Relaxed surfaces of Ba6Ti4O15 (P4/nmm)

Miller indices refer to the conventional cell with roughly a = 5.6 Å, c = 22.5 Å. A slab's termination, or an adsorbate's site, needn't be the most stable one. Unless it was free, the lattice is the bulk crystal's, which may come from another functional.

A (001) slab with Ba8O14 beyond the crystal's formula (Ba44O104Ti24), relaxed in r2SCAN+rVV10:
172
Lattice="7.9252 0 0 0 7.9252 0 0 0 56.7218" pbc="T T F"
O 6.034 6.52 7.986
O 6.457 7.8 8.387
O 5.785 0.187 9.697
O 1.954 3.983 9.841
Ba 4.035 5.982 9.797
Ba 7.865 5.96 9.795
Ba 7.872 1.938 9.897
Ba 3.931 2.01 9.887
O 1.989 0.002 9.956
O 5.932 3.872 9.967
Ti 1.963 3.985 11.649
O 1.973 2.019 11.848
O 3.915 3.959 11.849
O 5.94 5.97 11.811
O 4.007 7.917 11.836
O 7.882 7.916 11.836
O 5.941 1.921 11.888
O 0.029 3.957 11.859
Ti 5.934 3.981 11.862
O 1.979 5.911 11.876
Ti 1.98 7.91 11.852
Ti 5.944 0.007 12.131
O 1.981 0.006 13.819
Ba 0.062 2.051 13.821
Ba 3.891 2.051 13.817
O 5.933 3.965 13.795
Ba 0.056 5.875 13.818
Ba 3.896 5.874 13.816
O 5.943 7.897 13.948
O 1.974 3.963 14.318
O 3.968 1.912 16.363
O 7.912 1.912 16.364
O 3.965 6.007 16.363
O 7.915 6.008 16.362
Ba 1.978 3.963 16.842
Ba 5.941 7.92 17.017
Ba 1.979 7.924 17.169
Ba 5.941 3.958 17.417
O 3.963 1.916 17.828
O 7.919 1.916 17.829
O 3.96 6.004 17.828
O 7.921 6.004 17.828
O 5.943 3.963 20.004
O 1.981 0.004 20.302
O 5.944 0.002 20.318
Ba 3.972 2.023 20.38
Ba 7.915 2.024 20.381
O 1.981 3.968 20.371
Ba 3.971 5.888 20.379
Ba 7.916 5.888 20.379
Ti 1.98 7.902 22.175
Ti 5.943 7.909 22.173
O 3.966 0.007 22.292
O 7.923 0.007 22.292
O 1.982 1.981 22.305
O 5.944 1.996 22.263
Ti 1.984 3.934 22.283
O 3.981 3.968 22.273
O 7.905 3.968 22.274
O 5.944 5.949 22.263
O 1.982 5.975 22.303
Ti 5.946 3.946 22.403
O 5.94 3.968 24.232
Ba 0.021 1.973 24.342
Ba 3.954 1.971 24.34
O 1.977 3.972 24.298
Ba 0.024 5.933 24.335
Ba 3.952 5.934 24.333
O 1.977 0.007 24.392
O 5.94 0.006 24.373
Ti 5.982 7.885 26.24
O 1.966 2.006 26.344
O 5.926 2.01 26.333
O 3.947 3.979 26.308
O 7.891 3.979 26.309
O 1.966 5.975 26.346
O 5.926 5.97 26.332
Ti 2.022 7.886 26.274
O 3.939 0.017 26.369
O 7.893 0.016 26.368
Ti 2.018 3.924 26.377
Ti 5.976 3.925 26.453
O 1.982 3.964 28.295
O 5.945 3.963 28.301
O 5.943 0 28.421
Ba 0.015 1.981 28.36
Ba 3.948 1.982 28.362
Ba 0.014 5.944 28.36
Ba 3.949 5.944 28.362
O 1.981 7.924 28.427
Ti 1.945 0.039 30.345
Ti 5.912 0.038 30.269
O 1.996 1.957 30.378
O 5.961 1.953 30.389
O 0.023 3.946 30.353
O 3.995 3.946 30.354
Ti 1.941 4.002 30.448
O 1.996 5.912 30.376
O 5.961 5.918 30.39
O 0.015 7.909 30.413
O 3.997 7.909 30.413
Ti 5.906 4.003 30.482
O 1.985 3.955 32.33
O 5.948 3.957 32.349
Ba 0.009 1.991 32.382
Ba 3.941 1.99 32.38
Ba 0.01 5.954 32.389
Ba 3.938 5.955 32.387
O 1.985 7.916 32.424
O 5.948 7.92 32.49
Ti 5.942 0.017 34.319
Ti 1.979 0.028 34.439
O 1.981 1.981 34.417
O 3.964 3.955 34.43
O 7.922 3.955 34.43
O 1.981 5.913 34.419
O 3.983 7.92 34.448
O 7.907 7.92 34.448
O 5.944 1.967 34.458
Ti 1.982 3.986 34.547
Ti 5.944 3.979 34.549
O 5.943 5.939 34.459
Ba 3.972 1.939 36.341
Ba 7.916 1.939 36.342
Ba 3.971 6 36.343
Ba 7.917 6 36.343
O 1.982 3.959 36.42
O 5.944 3.961 36.404
O 1.982 7.92 36.351
O 5.945 0 36.718
O 0 2.047 38.894
O 3.969 2.047 38.893
O 0.002 5.884 38.894
O 3.966 5.884 38.894
Ba 5.947 0.004 39.305
Ba 1.984 3.963 39.553
Ba 5.947 3.968 39.705
Ba 1.984 -0.001 39.88
O 3.975 2.051 40.358
O 7.92 2.05 40.359
O 3.973 5.879 40.359
O 7.922 5.88 40.359
O 1.988 7.924 42.404
O 5.944 3.991 42.774
Ba 0.071 1.912 42.905
Ba 3.901 1.911 42.9
O 1.982 3.957 42.903
Ba 0.066 6.014 42.905
Ba 3.907 6.013 42.904
O 5.954 7.923 42.926
Ti 5.944 3.955 44.591
O 5.947 2.041 44.833
O 1.984 5.977 44.846
O 0.048 0.004 44.873
O 3.934 0.006 44.862
O 1.989 1.944 44.874
Ti 1.982 3.978 44.87
O 4.006 3.972 44.885
O 7.881 3.971 44.886
O 5.948 5.918 44.911
Ti 5.954 7.907 44.86
Ti 2 7.902 45.072
O 5.956 0.09 46.754
Ba 0.032 1.953 46.835
Ba 4.016 2.025 46.825
O 1.974 3.961 46.766
Ba 4.022 5.927 46.926
Ba 7.853 5.906 46.925
O 2.009 7.905 46.881
O 6.103 3.775 47.025
O 5.431 4.087 48.335
O 5.853 5.367 48.736

A (001) slab with Ba2Ti4O11 beyond the crystal's formula (Ba44O116Ti32), relaxed in r2SCAN+rVV10:
192
Lattice="7.9252 0 0 0 7.9252 0 0 0 62.2256" pbc="T T F"
O 3.963 5.944 7.86
O 3.963 5.944 9.113
O 1.97 0.012 11.94
O 5.957 0.014 11.917
Ba 0 1.981 11.928
Ba 3.963 1.981 11.91
O 1.968 3.949 11.917
O 5.955 3.951 11.94
Ba 0 5.944 11.91
Ba 3.963 5.944 11.872
Ti 1.982 -0.001 13.818
O 3.97 0.005 13.84
Ti 1.983 3.965 13.773
O 3.955 3.958 13.84
Ti 5.943 3.963 13.818
O 1.977 5.936 13.84
O 5.949 5.951 13.84
Ti 5.942 7.923 13.773
O 7.92 0 13.85
O 1.981 1.986 13.85
O 5.944 1.976 13.85
O 0.005 3.963 13.85
O 5.946 0.002 15.924
Ba 0 1.981 15.887
Ba 3.963 1.981 15.887
O 1.979 3.96 15.924
O 5.937 3.969 15.898
Ba 0 5.944 15.887
Ba 3.963 5.944 15.88
O 1.988 7.919 15.898
Ti 2.01 3.99 17.814
Ti 5.915 7.897 17.814
O 0.01 0.001 17.894
Ti 1.951 0.029 17.9
O 3.985 0.001 17.894
O 1.98 1.972 17.894
O 5.945 1.991 17.894
Ti 5.974 3.933 17.9
O 3.94 3.962 17.894
O 7.915 3.962 17.894
O 1.98 5.922 17.894
O 5.945 5.966 17.894
O 5.95 0.006 19.949
Ba 0 1.981 19.897
Ba 3.963 1.981 19.893
O 1.975 3.957 19.949
O 5.937 3.968 19.874
Ba 0 5.944 19.893
Ba 3.963 5.944 19.889
O 1.988 7.919 19.874
Ti 2.004 3.979 21.841
Ti 5.921 7.909 21.841
O 0.01 0 21.913
O 3.98 0 21.912
O 1.981 1.975 21.913
O 5.944 1.988 21.913
O 3.946 3.962 21.912
O 7.915 3.962 21.913
O 1.981 5.93 21.912
O 5.944 5.957 21.912
Ti 1.958 0.016 21.956
Ti 5.967 3.946 21.956
Ba 0 1.981 23.907
Ba 3.963 1.981 23.903
O 5.94 3.966 23.866
Ba 0 5.944 23.904
Ba 3.963 5.944 23.902
O 1.985 7.922 23.866
O 5.947 0.002 23.98
O 1.978 3.96 23.98
O 0.002 0 25.943
O 3.964 0 25.943
O 1.981 1.98 25.943
O 5.944 1.983 25.943
Ti 1.983 3.964 25.913
O 3.962 3.963 25.943
O 7.923 3.963 25.943
O 1.981 5.943 25.943
O 5.944 5.944 25.943
Ti 5.943 7.924 25.913
Ti 1.981 0 26.02
Ti 5.945 3.962 26.02
Ba 0 1.981 27.832
Ba 3.963 1.981 27.832
Ba 0 5.944 27.832
Ba 3.963 5.944 27.832
O 5.943 3.963 27.88
O 1.982 7.924 27.88
O 5.945 0 28.014
O 1.981 3.962 28.014
O 0 1.981 30.381
O 3.963 1.981 30.381
O 0 5.944 30.381
O 3.963 5.944 30.381
Ba 5.944 0 30.798
Ba 1.981 3.962 30.798
Ba 1.981 0 31.427
Ba 5.944 3.962 31.427
O 0 1.981 31.845
O 3.963 1.981 31.845
O 0 5.944 31.845
O 3.963 5.944 31.845
O 1.982 0 34.212
O 5.943 3.962 34.212
O 1.98 3.963 34.346
O 5.945 7.924 34.346
Ba 0 1.981 34.393
Ba 3.963 1.981 34.393
Ba 0 5.944 34.393
Ba 3.963 5.944 34.393
Ti 5.943 0 36.206
Ti 1.982 3.962 36.206
O 0.001 0 36.283
O 3.965 0 36.283
O 1.981 1.983 36.283
O 5.944 1.98 36.283
O 3.961 3.963 36.283
Ti 5.945 3.964 36.313
O 7.924 3.963 36.283
O 1.981 5.944 36.283
O 5.944 5.943 36.283
Ti 1.98 7.924 36.313
O 1.985 0.002 38.246
O 5.941 3.96 38.246
Ba 0 1.981 38.322
Ba 3.963 1.981 38.319
Ba 0 5.944 38.323
Ba 3.963 5.944 38.321
O 1.978 3.966 38.36
O 5.948 7.922 38.36
O 0.017 0 40.313
O 3.973 0 40.313
Ti 5.921 0.016 40.27
O 1.982 1.988 40.313
O 5.944 1.975 40.313
Ti 2.004 3.946 40.27
O 3.953 3.962 40.313
O 7.908 3.962 40.313
O 5.943 5.93 40.313
O 1.982 5.957 40.313
Ti 5.967 3.979 40.385
Ti 1.959 7.909 40.385
O 1.988 0.006 42.276
Ba 0 1.981 42.333
Ba 3.963 1.981 42.329
O 5.938 3.957 42.276
Ba 0 5.944 42.337
Ba 3.963 5.944 42.333
O 1.974 3.968 42.352
O 5.951 7.919 42.352
O 0.023 0.001 44.332
O 3.973 0.001 44.332
Ti 5.914 0.029 44.326
O 1.982 1.991 44.332
O 5.943 1.972 44.332
Ti 2.012 3.933 44.326
O 3.952 3.962 44.332
O 7.903 3.962 44.332
O 5.943 5.922 44.331
O 1.982 5.966 44.331
Ti 5.972 3.99 44.411
Ti 1.953 7.897 44.411
O 1.984 0.002 46.302
Ba 0 1.981 46.339
Ba 3.963 1.981 46.338
O 1.975 3.969 46.327
O 5.941 3.96 46.302
Ba 0 5.944 46.345
Ba 3.963 5.944 46.339
O 5.951 7.919 46.327
O 0.008 0.005 48.386
O 3.958 0 48.375
Ti 5.944 -0.001 48.407
O 1.981 1.976 48.375
O 5.944 1.986 48.375
Ti 1.981 3.963 48.407
O 3.967 3.963 48.375
O 7.918 3.958 48.386
O 5.939 5.936 48.386
O 1.986 5.951 48.386
Ti 5.946 3.965 48.452
Ti 1.979 7.923 48.452
O 1.995 0.014 50.309
O 5.932 0.012 50.286
Ba 0 1.981 50.316
Ba 3.963 1.981 50.298
O 5.93 3.949 50.309
O 1.993 3.951 50.286
Ba 3.963 5.944 50.316
Ba 0 5.944 50.354
O 0 5.944 53.113
O 0 5.944 54.365

A (001) slab with Ba2Ti4O11 beyond the crystal's formula (Ba44O116Ti32, net moment 3.6 μB), relaxed in r2SCAN+rVV10:
192
Lattice="7.9252 0 0 0 7.9252 0 0 0 62.2256" pbc="T T F"
O 3.963 5.944 7.689
O 3.963 5.944 8.915
O 1.977 0.004 11.925
O 5.951 0.007 11.899
Ba 0 1.981 11.932
Ba 3.963 1.981 11.923
O 1.974 3.956 11.899
O 5.948 3.959 11.925
Ba 0 5.944 11.924
Ba 3.963 5.944 11.907
Ti 1.981 0.001 13.832
O 3.974 0.002 13.831
O 7.918 0 13.837
O 1.981 1.988 13.836
O 5.944 1.974 13.836
O 0.007 3.962 13.837
Ti 1.983 3.964 13.769
O 3.952 3.96 13.831
Ti 5.945 3.962 13.832
O 1.979 5.933 13.831
O 5.946 5.955 13.831
Ti 5.942 7.924 13.769
O 5.948 0.004 15.911
Ba 0 1.981 15.885
Ba 3.963 1.981 15.884
O 1.977 3.958 15.911
O 5.937 3.969 15.86
Ba 0 5.944 15.885
Ba 3.963 5.944 15.88
O 1.988 7.919 15.86
Ti 2.013 3.994 17.804
Ti 5.912 7.894 17.804
O 0.013 0.001 17.881
Ti 1.947 0.034 17.915
O 3.987 0.001 17.88
O 1.98 1.968 17.881
O 5.945 1.994 17.881
Ti 5.978 3.929 17.915
O 3.938 3.962 17.88
O 7.912 3.961 17.881
O 1.98 5.919 17.88
O 5.945 5.969 17.88
O 5.935 3.971 19.848
O 1.99 7.917 19.848
O 5.952 0.008 19.941
Ba 0 1.981 19.893
Ba 3.963 1.981 19.887
O 1.974 3.955 19.941
Ba 0 5.944 19.888
Ba 3.963 5.944 19.882
Ti 2.01 3.992 21.83
Ti 5.915 7.896 21.83
O 0.015 0 21.905
O 3.982 0 21.904
O 1.981 1.966 21.905
O 5.944 1.996 21.905
O 3.943 3.962 21.904
O 7.91 3.962 21.905
O 1.981 5.924 21.904
O 5.944 5.963 21.904
Ti 1.952 0.029 21.967
Ti 5.973 3.933 21.967
Ba 0 1.981 23.904
Ba 3.963 1.981 23.9
O 5.939 3.968 23.857
Ba 0 5.944 23.9
Ba 3.963 5.944 23.898
O 1.987 7.92 23.857
O 5.948 0.004 23.979
O 1.977 3.958 23.979
O 0.004 0 25.94
O 3.963 0 25.94
O 1.981 1.976 25.94
O 5.944 1.986 25.94
Ti 1.984 3.966 25.907
O 3.962 3.963 25.94
O 7.921 3.963 25.94
O 1.982 5.943 25.94
O 5.944 5.945 25.94
Ti 5.941 7.922 25.907
Ti 1.98 0.002 26.025
Ti 5.946 3.96 26.025
Ba 0 1.981 27.831
Ba 3.963 1.981 27.831
Ba 0 5.944 27.831
Ba 3.963 5.944 27.831
O 5.942 3.964 27.881
O 1.983 7.924 27.881
O 5.945 0.001 28.013
O 1.98 3.961 28.013
O 0 1.981 30.381
O 3.963 1.981 30.381
O 0 5.944 30.381
O 3.963 5.944 30.381
Ba 5.944 0 30.792
Ba 1.981 3.963 30.792
Ba 1.982 0 31.433
Ba 5.943 3.963 31.433
O 0 1.981 31.845
O 3.963 1.981 31.845
O 0 5.944 31.845
O 3.963 5.944 31.845
O 1.983 0.001 34.213
O 5.943 3.961 34.213
O 1.98 3.964 34.345
O 5.946 7.924 34.345
Ba 0 1.981 34.394
Ba 3.963 1.981 34.394
Ba 0 5.944 34.394
Ba 3.963 5.944 34.395
Ti 5.942 0.002 36.201
Ti 1.983 3.96 36.201
O 0.001 0 36.286
O 3.967 0 36.286
O 1.981 1.986 36.286
O 5.944 1.976 36.286
O -0.001 3.963 36.286
O 3.958 3.963 36.286
Ti 5.946 3.966 36.319
O 1.981 5.945 36.286
O 5.944 5.943 36.286
Ti 1.979 7.922 36.319
O 1.986 0.004 38.247
O 5.939 3.958 38.247
Ba 0 1.981 38.326
Ba 3.963 1.981 38.321
Ba 0 5.944 38.328
Ba 3.963 5.944 38.326
O 1.976 3.968 38.368
O 5.949 7.92 38.368
O 0.02 0 40.322
O 3.978 0 40.321
Ti 5.915 0.029 40.259
O 1.982 1.996 40.321
O 5.944 1.966 40.321
Ti 2.011 3.933 40.259
O 3.948 3.962 40.321
O 7.906 3.962 40.322
O 5.944 5.924 40.322
O 1.982 5.963 40.322
Ti 5.973 3.992 40.395
Ti 1.952 7.896 40.395
O 1.989 0.008 42.285
Ba 0 1.981 42.338
Ba 3.963 1.981 42.332
O 5.936 3.955 42.285
Ba 0 5.944 42.344
Ba 3.963 5.944 42.338
O 1.973 3.971 42.378
O 5.952 7.917 42.378
O 0.025 0.001 44.345
O 3.976 0.001 44.345
Ti 5.91 0.034 44.311
O 1.982 1.994 44.345
O 5.943 1.968 44.345
Ti 2.015 3.929 44.311
O 3.95 3.961 44.345
O 7.9 3.962 44.345
O 5.943 5.919 44.345
O 1.982 5.969 44.345
Ti 5.976 3.994 44.421
Ti 1.95 7.894 44.421
O 1.986 0.004 46.315
Ba 0 1.981 46.341
Ba 3.963 1.981 46.34
O 5.94 3.958 46.315
Ba 0 5.944 46.346
Ba 3.963 5.944 46.341
O 1.975 3.969 46.366
O 5.95 7.919 46.366
O 0.011 0.002 48.394
O 3.956 0 48.389
Ti 5.943 0.001 48.394
O 1.981 1.974 48.389
O 5.944 1.988 48.389
Ti 1.982 3.962 48.394
O 3.969 3.962 48.389
O 7.914 3.96 48.394
O 5.942 5.933 48.394
O 1.983 5.955 48.394
Ti 5.946 3.964 48.457
Ti 1.98 7.924 48.457
O 1.989 0.007 50.326
O 5.94 0.004 50.301
Ba 0 1.981 50.303
Ba 3.963 1.981 50.294
O 1.985 3.959 50.301
O 5.936 3.956 50.326
Ba 0 5.944 50.318
Ba 3.963 5.944 50.301
O 0 5.944 53.31
O 0 5.944 54.537

A (001) slab with Ba2O2 beyond the crystal's formula (Ba14O32Ti8), relaxed in r2SCAN+rVV10:
54
Lattice="5.604 0 0 0 5.604 0 0 0 38.4029" pbc="T T F"
O 4.203 4.203 8.044
O 1.401 1.401 8.053
Ba 4.203 1.401 8.084
Ba 1.401 4.203 8.084
Ti 4.203 4.203 9.937
Ti 1.401 1.401 9.985
O 2.808 2.808 9.976
O 5.598 2.808 9.976
O 2.808 5.598 9.976
O 5.598 5.598 9.976
O 1.401 1.401 11.976
Ba 4.203 1.401 12.015
Ba 1.401 4.203 12.015
O 4.203 4.203 12.053
O 2.805 2.805 14.028
O 5.601 2.805 14.028
Ti 4.203 4.203 14.015
O 2.805 5.601 14.028
O 5.601 5.601 14.028
Ti 1.401 1.401 14.082
Ba 4.203 1.401 15.919
Ba 1.401 4.203 15.919
O 1.401 1.401 15.96
O 4.203 4.203 16.091
O 4.203 1.401 18.47
O 1.401 4.203 18.47
Ba 4.203 4.203 18.899
Ba 1.401 1.401 19.504
O 4.203 1.401 19.933
O 1.401 4.203 19.933
O 1.401 1.401 22.312
O 4.203 4.203 22.443
Ba 4.203 1.401 22.484
Ba 1.401 4.203 22.484
Ti 4.203 4.203 24.321
O 0.003 0.003 24.375
O 2.799 0.003 24.375
Ti 1.401 1.401 24.388
O 0.003 2.799 24.375
O 2.799 2.799 24.375
O 1.401 1.401 26.35
Ba 4.203 1.401 26.388
Ba 1.401 4.203 26.388
O 4.203 4.203 26.427
O 0.006 0.006 28.427
O 2.796 0.006 28.427
O 0.006 2.796 28.427
O 2.796 2.796 28.427
Ti 4.203 4.203 28.418
Ti 1.401 1.401 28.466
Ba 4.203 1.401 30.319
Ba 1.401 4.203 30.319
O 1.401 1.401 30.359
O 4.203 4.203 30.35

A (001) slab with Ba2Ti4O11 beyond the crystal's formula (Ba44O116Ti32), relaxed in r2SCAN+rVV10:
192
Lattice="5.604 0 0 0 11.2079 0 0 0 62.2256" pbc="T T F"
O 1.401 6.376 9.069
O 1.401 7.647 9.073
Ba 1.401 7.001 11.846
Ba 1.401 1.384 11.934
O 4.203 1.407 11.909
O 1.401 4.182 11.942
Ba 4.203 4.209 11.903
O 4.203 7.007 11.935
O 1.401 9.839 11.95
Ba 4.203 9.78 11.906
Ti 4.203 1.381 13.778
Ti 1.401 4.19 13.8
Ti 4.203 6.984 13.781
Ti 1.401 9.777 13.82
O 2.811 0.015 13.851
O 5.594 0.015 13.851
O 2.804 2.805 13.851
O 5.602 2.805 13.851
O 2.809 5.605 13.85
O 5.597 5.605 13.85
O 2.806 8.415 13.851
O 5.6 8.415 13.851
Ba 1.401 1.384 15.887
O 4.203 1.414 15.929
O 1.401 4.213 15.926
Ba 4.203 4.185 15.885
Ba 1.401 6.991 15.883
O 4.203 7.012 15.929
O 1.401 9.82 15.907
Ba 4.203 9.793 15.888
Ti 4.203 1.339 17.826
Ti 4.203 6.942 17.828
O 2.816 0.038 17.9
O 5.59 0.038 17.9
O 0.007 2.832 17.906
O 2.795 2.832 17.906
Ti 1.401 4.138 17.878
O 2.815 5.641 17.904
O 5.591 5.641 17.904
O 0.007 8.435 17.899
O 2.795 8.435 17.899
Ti 1.401 9.741 17.899
Ba 1.401 1.383 19.896
O 4.203 1.418 19.95
O 1.401 4.222 19.909
Ba 4.203 4.187 19.896
Ba 1.401 6.986 19.898
O 4.203 7.023 19.948
O 1.401 9.826 19.884
Ba 4.203 9.79 19.897
O 2.814 0.037 21.916
O 5.592 0.037 21.916
Ti 4.203 1.343 21.851
O 0.006 2.833 21.92
O 2.796 2.833 21.92
Ti 1.401 4.142 21.934
O 2.815 5.643 21.92
O 5.591 5.643 21.92
Ti 4.203 6.947 21.856
O 0.007 8.439 21.915
O 2.794 8.439 21.915
Ti 1.401 9.747 21.953
Ba 1.401 1.391 23.906
O 1.401 4.219 23.883
Ba 4.203 4.194 23.905
Ba 1.401 6.992 23.907
O 1.401 9.823 23.873
Ba 4.203 9.797 23.908
O 4.203 1.412 23.977
O 4.203 7.022 23.973
O 2.806 0.015 25.944
O 5.6 0.015 25.944
Ti 4.203 1.38 25.916
O 0.002 2.814 25.942
O 2.8 2.814 25.942
O 2.808 5.621 25.942
O 5.598 5.621 25.942
Ti 4.203 6.984 25.92
O 0.004 8.421 25.943
O 2.798 8.421 25.943
Ti 1.401 4.181 26.002
Ti 1.401 9.786 26.017
Ba 1.401 1.401 27.832
Ba 4.203 4.199 27.83
Ba 1.401 6.997 27.832
Ba 4.203 9.804 27.833
O 1.401 4.212 27.873
O 1.401 9.815 27.88
O 4.203 1.408 28.015
O 4.203 7.014 28.009
O 1.401 1.408 30.38
O 4.203 4.205 30.38
O 1.401 7.004 30.381
O 4.203 9.807 30.381
Ba 4.203 1.403 30.8
Ba 4.203 7.006 30.805
Ba 1.401 4.202 31.42
Ba 1.401 9.805 31.426
O 1.401 1.401 31.844
O 4.203 4.204 31.844
O 1.401 7.003 31.846
O 4.203 9.8 31.845
O 1.401 4.194 34.217
O 1.401 9.799 34.211
O 4.203 1.393 34.346
Ba 1.401 1.404 34.393
Ba 4.203 4.211 34.394
Ba 1.401 7.009 34.396
O 4.203 6.996 34.352
Ba 4.203 9.807 34.394
Ti 4.203 1.422 36.208
Ti 4.203 7.027 36.223
O 2.806 2.787 36.283
O 5.6 2.787 36.283
Ti 1.401 4.224 36.305
O 0.006 5.587 36.283
O 2.796 5.587 36.283
O 2.804 8.394 36.284
O 5.602 8.394 36.284
Ti 1.401 9.828 36.309
O 0.004 11.193 36.281
O 2.798 11.193 36.281
O 1.401 9.795 38.249
Ba 1.401 1.411 38.318
O 1.401 4.186 38.252
Ba 4.203 4.216 38.318
Ba 1.401 7.014 38.321
O 4.203 6.989 38.343
Ba 4.203 9.817 38.319
O 4.203 1.385 38.353
Ti 4.203 1.461 40.272
O 2.809 2.769 40.311
O 5.596 2.769 40.311
O 0.013 5.565 40.306
O 2.789 5.565 40.306
Ti 4.203 7.066 40.292
O 2.808 8.375 40.306
O 5.598 8.375 40.306
O 0.012 11.171 40.309
O 2.79 11.171 40.309
Ti 1.401 4.261 40.37
Ti 1.401 9.865 40.374
Ba 1.401 1.418 42.328
O 4.203 1.382 42.342
O 1.401 4.185 42.277
Ba 4.203 4.222 42.328
Ba 1.401 7.021 42.33
O 4.203 6.986 42.316
O 1.401 9.79 42.276
Ba 4.203 9.825 42.33
Ti 4.203 1.467 44.327
O 2.809 2.773 44.327
O 5.597 2.773 44.327
O 0.013 5.567 44.322
O 2.789 5.567 44.322
Ti 4.203 7.07 44.347
O 2.809 8.376 44.32
O 5.597 8.376 44.32
O 0.014 11.17 44.326
O 2.788 11.17 44.326
Ti 1.401 4.266 44.397
Ti 1.401 9.869 44.4
Ba 1.401 1.415 46.337
O 4.203 1.387 46.319
O 1.401 4.195 46.297
Ba 4.203 4.217 46.343
Ba 1.401 7.023 46.341
O 4.203 6.995 46.3
O 1.401 9.794 46.296
Ba 4.203 9.824 46.339
Ti 4.203 1.431 48.406
O 0.004 2.793 48.375
O 2.798 2.793 48.375
Ti 1.401 4.224 48.445
O 0.007 5.603 48.375
O 2.795 5.603 48.375
Ti 4.203 7.018 48.426
O 0.002 8.403 48.375
O 2.8 8.403 48.375
Ti 1.401 9.827 48.448
O 0.01 11.193 48.375
O 2.792 11.193 48.375
Ba 1.401 1.428 50.32
O 4.203 1.369 50.276
O 1.401 4.201 50.291
Ba 1.401 6.999 50.323
O 4.203 7.026 50.284
O 1.401 9.8 50.316
Ba 4.203 9.824 50.292
Ba 4.203 4.207 50.379
O 4.203 3.561 53.153
O 4.203 4.832 53.157
